Relaxed structures: P63/mmc AgCoO2(0001) on F-43m BN(111)B

6 cells of AgCoO2(0001) on 8 of BN(111)B, with [1-100] along [10-1]; the film is strained by +3.3% and +3.3% in the plane and −1.2% along its normal. The learned potential PET-MAD placed the film on the substrate, for up to three pairs of terminations. DFT then relaxed up to 6 Å on each side of the interface, with the rest of the substrate held and the rest of the film rigid, and the same atoms of each slab alone.

The interface (24 Ag, 72 B, 24 Co, 72 N and 48 O atoms), relaxed in r2SCAN+rVV10:
240
Lattice="5.1061 0 0 0 8.8441 0 0 0 57.6" pbc="T T F"
B 0 0.06 7.255
B 1.224 2.182 7.253
B 3.882 2.182 7.254
B 2.553 4.482 7.255
B 1.329 6.604 7.254
B 3.777 6.604 7.253
N 1.23 0.765 7.439
N 3.876 0.764 7.442
N 0 2.897 7.44
N 2.553 2.948 7.391
N 1.323 5.186 7.442
N 3.784 5.187 7.439
N 2.553 7.319 7.44
N 0 7.37 7.391
B 1.286 0.733 9.005
B 3.82 0.733 9.005
B 0 2.959 9.006
B 1.267 5.155 9.005
B 3.839 5.155 9.005
B 2.553 7.381 9.006
B 2.553 2.949 9.1
B 0 7.371 9.1
N 2.552 1.474 9.541
N 1.275 3.685 9.541
N 3.829 3.686 9.541
N 5.105 5.896 9.541
N 1.276 8.108 9.541
N 3.828 8.107 9.541
N 5.105 1.474 9.567
N 2.552 5.896 9.567
B 0 1.474 11.114
B 2.553 1.474 11.114
B 1.276 3.685 11.114
B 3.83 3.685 11.114
B 0 5.896 11.114
B 2.553 5.896 11.114
B 1.276 8.107 11.114
B 3.83 8.107 11.114
N 0 0 11.635
N 2.553 0 11.635
N 1.276 2.211 11.635
N 3.83 2.211 11.635
N 0 4.422 11.635
N 2.553 4.422 11.635
N 1.276 6.633 11.635
N 3.83 6.633 11.635
B 0 0 13.198
B 2.553 0 13.198
B 1.276 2.211 13.198
B 3.83 2.211 13.198
B 0 4.422 13.198
B 2.553 4.422 13.198
B 1.276 6.633 13.198
B 3.83 6.633 13.198
N 1.276 0.737 13.72
N 3.83 0.737 13.72
N 0 2.948 13.72
N 2.553 2.948 13.72
N 1.276 5.159 13.72
N 3.83 5.159 13.72
N 0 7.37 13.72
N 2.553 7.37 13.72
B 1.276 0.737 15.283
B 3.83 0.737 15.283
B 0 2.948 15.283
B 2.553 2.948 15.283
B 1.276 5.159 15.283
B 3.83 5.159 15.283
B 0 7.37 15.283
B 2.553 7.37 15.283
N 0 1.474 15.804
N 2.553 1.474 15.804
N 1.276 3.685 15.804
N 3.83 3.685 15.804
N 0 5.896 15.804
N 2.553 5.896 15.804
N 1.276 8.107 15.804
N 3.83 8.107 15.804
B 0 1.474 17.368
B 2.553 1.474 17.368
B 1.276 3.685 17.368
B 3.83 3.685 17.368
B 0 5.896 17.368
B 2.553 5.896 17.368
B 1.276 8.107 17.368
B 3.83 8.107 17.368
N 0 0 17.889
N 2.553 0 17.889
N 1.276 2.211 17.889
N 3.83 2.211 17.889
N 0 4.422 17.889
N 2.553 4.422 17.889
N 1.276 6.633 17.889
N 3.83 6.633 17.889
B 0 0 19.452
B 2.553 0 19.452
B 1.276 2.211 19.452
B 3.83 2.211 19.452
B 0 4.422 19.452
B 2.553 4.422 19.452
B 1.276 6.633 19.452
B 3.83 6.633 19.452
N 1.276 0.737 19.973
N 3.83 0.737 19.973
N 0 2.948 19.973
N 2.553 2.948 19.973
N 1.276 5.159 19.973
N 3.83 5.159 19.973
N 0 7.37 19.973
N 2.553 7.37 19.973
B 0.003 2.935 21.539
B 2.56 2.938 21.537
B 1.296 5.162 21.511
B 3.81 5.159 21.509
B 5.105 7.404 21.518
B 1.268 0.723 21.567
B 3.838 0.727 21.566
B 2.552 7.374 21.571
N 5.103 5.903 21.941
N 1.277 3.69 22.042
N 3.844 3.694 22.042
N 0.002 1.489 22.112
N 2.551 1.472 22.057
N 2.552 5.88 22.1
N 1.268 8.092 22.079
N 3.836 8.099 22.071
B 5.091 5.916 23.372
B 2.554 1.361 23.613
B 1.253 3.728 23.586
B 3.878 3.729 23.582
B 3.824 8.141 23.746
B 5.098 1.461 23.797
B 2.555 5.856 23.759
B 1.28 8.134 23.757
N 0.021 4.515 24.097
N 3.887 6.579 24.145
N 0.002 0.019 24.207
N 1.325 2.275 24.185
N 3.783 2.279 24.186
N 2.567 4.33 24.162
N 1.206 6.552 24.173
N 2.551 8.829 24.155
B 2.602 2.93 24.862
B 0.098 5.838 25.014
Ag 0.062 8.783 26.32
Ag 4.015 6.258 26.634
Ag 1.633 2.546 26.671
O 2.571 1.058 28.289
O 0.058 2.481 28.287
O 2.566 3.918 28.254
O 0.006 5.469 28.304
O 2.623 6.905 28.258
O 0.042 8.406 28.328
Co 0.896 1.03 29.24
Co 3.437 2.489 29.21
Co 0.883 3.955 29.198
Co 3.429 5.439 29.228
Co 0.895 6.915 29.192
Co 3.431 8.4 29.203
O 4.279 1.024 30.142
O 1.736 2.514 30.143
O 4.29 3.966 30.131
O 1.728 5.444 30.119
O 4.289 6.92 30.133
O 1.749 8.37 30.131
Ag 4.286 1.026 32.224
Ag 1.732 2.5 32.224
Ag 4.286 3.974 32.224
Ag 1.732 5.449 32.224
Ag 4.286 6.923 32.224
Ag 1.732 8.396 32.224
O 4.284 1.026 34.318
O 1.731 2.5 34.318
O 4.284 3.974 34.318
O 1.731 5.448 34.318
O 4.284 6.922 34.318
O 1.731 8.396 34.318
Co 0.88 1.027 35.248
Co 3.433 2.501 35.248
Co 0.88 3.975 35.248
Co 3.433 5.449 35.248
Co 0.88 6.923 35.248
Co 3.433 8.397 35.248
O 2.582 1.027 36.179
O 0.029 2.501 36.179
O 2.582 3.975 36.179
O 0.029 5.449 36.179
O 2.582 6.923 36.179
O 0.029 8.397 36.179
Ag 2.585 1.03 38.273
Ag 0.032 2.504 38.273
Ag 2.585 3.978 38.273
Ag 0.032 5.452 38.273
Ag 2.585 6.926 38.273
Ag 0.032 8.4 38.273
O 2.584 1.028 40.368
O 0.031 2.502 40.368
O 2.584 3.976 40.368
O 0.031 5.45 40.368
O 2.584 6.924 40.368
O 0.031 8.398 40.368
Co 0.881 1.027 41.298
Co 3.434 2.501 41.298
Co 0.881 3.975 41.298
Co 3.434 5.449 41.298
Co 0.881 6.923 41.298
Co 3.434 8.397 41.298
O 4.285 1.027 42.228
O 1.732 2.501 42.228
O 4.285 3.975 42.228
O 1.732 5.449 42.228
O 4.285 6.923 42.228
O 1.732 8.397 42.228
Ag 4.286 1.026 44.324
Ag 1.732 2.5 44.324
Ag 4.286 3.974 44.324
Ag 1.732 5.449 44.324
Ag 4.286 6.923 44.324
Ag 1.732 8.396 44.324
O 4.298 1.026 46.407
O 1.712 2.5 46.426
O 4.298 3.974 46.407
O 1.712 5.448 46.426
O 4.298 6.922 46.407
O 1.712 8.396 46.426
Co 3.424 2.501 47.301
Co 3.424 5.449 47.301
Co 3.424 8.397 47.301
Co 0.881 1.027 47.353
Co 0.881 3.975 47.353
Co 0.881 6.923 47.353
O 2.608 1.028 48.227
O 2.608 3.976 48.227
O 2.608 6.924 48.227
O 5.1 2.501 48.27
O 5.1 5.449 48.27
O 5.1 8.397 48.27
Ag 4.143 1.037 49.893
Ag 4.143 3.985 49.893
Ag 4.143 6.933 49.893

The strained slab of P63/mmc AgCoO2(0001) alone (24 Ag, 24 Co and 48 O atoms), relaxed in r2SCAN+rVV10:
96
Lattice="5.1061 0 0 0 8.8441 0 0 0 38.4" pbc="T T F"
Ag 2.538 0.004 7.545
Ag 2.538 2.952 7.545
Ag 2.538 5.9 7.545
O 0.996 0.001 9.231
O 3.494 1.475 9.2
O 0.996 2.949 9.231
O 3.494 4.423 9.2
O 0.996 5.896 9.231
O 3.494 7.371 9.2
Co 4.377 0.001 10.115
Co 4.377 2.949 10.115
Co 4.377 5.897 10.115
Co 1.814 1.475 10.161
Co 1.814 4.422 10.161
Co 1.814 7.371 10.161
O 2.684 0.001 11.067
O 0.106 1.474 11.053
O 2.684 2.949 11.067
O 0.106 4.423 11.053
O 2.684 5.896 11.067
O 0.106 7.371 11.053
Ag 2.674 -0.001 13.15
Ag 0.121 1.473 13.15
Ag 2.674 2.947 13.15
Ag 0.121 4.421 13.15
Ag 2.674 5.895 13.15
Ag 0.121 7.369 13.15
O 0.12 1.472 15.244
O 2.673 2.946 15.244
O 0.12 4.42 15.244
O 2.673 5.894 15.244
O 0.12 7.369 15.244
O 2.673 8.843 15.244
Co 4.375 0 16.174
Co 1.822 1.474 16.174
Co 4.375 2.947 16.174
Co 1.822 4.422 16.174
Co 4.375 5.896 16.174
Co 1.822 7.37 16.174
O 0.97 0 17.105
O 3.523 1.474 17.105
O 0.97 2.948 17.105
O 3.523 4.422 17.105
O 0.97 5.896 17.105
O 3.523 7.37 17.105
Ag 0.974 0.003 19.199
Ag 3.527 1.477 19.199
Ag 0.974 2.951 19.199
Ag 3.527 4.425 19.199
Ag 0.974 5.899 19.199
Ag 3.527 7.373 19.199
O 0.973 0.001 21.293
O 3.526 1.475 21.293
O 0.973 2.949 21.293
O 3.526 4.423 21.293
O 0.973 5.897 21.293
O 3.526 7.371 21.293
Co 4.376 0 22.224
Co 1.823 1.474 22.224
Co 4.376 2.948 22.224
Co 1.823 4.422 22.224
Co 4.376 5.896 22.224
Co 1.823 7.37 22.224
O 2.674 0 23.154
O 0.121 1.474 23.154
O 2.674 2.948 23.154
O 0.121 4.422 23.154
O 2.674 5.896 23.154
O 0.121 7.37 23.154
Ag 2.674 -0.001 25.25
Ag 0.121 1.473 25.25
Ag 2.674 2.947 25.25
Ag 0.121 4.421 25.25
Ag 2.674 5.895 25.25
Ag 0.121 7.369 25.25
O 0.133 1.473 27.333
O 0.133 4.421 27.333
O 0.133 7.369 27.333
O 2.654 -0.001 27.352
O 2.654 2.947 27.352
O 2.654 5.895 27.352
Co 4.366 0 28.227
Co 4.366 2.948 28.227
Co 4.366 5.896 28.227
Co 1.823 1.474 28.279
Co 1.823 4.422 28.279
Co 1.823 7.37 28.279
O 0.936 0 29.195
O 3.55 1.475 29.153
O 0.936 2.948 29.195
O 3.55 4.423 29.153
O 0.936 5.896 29.195
O 3.55 7.371 29.153
Ag 5.085 1.484 30.819
Ag 5.085 4.432 30.819
Ag 5.085 7.38 30.819
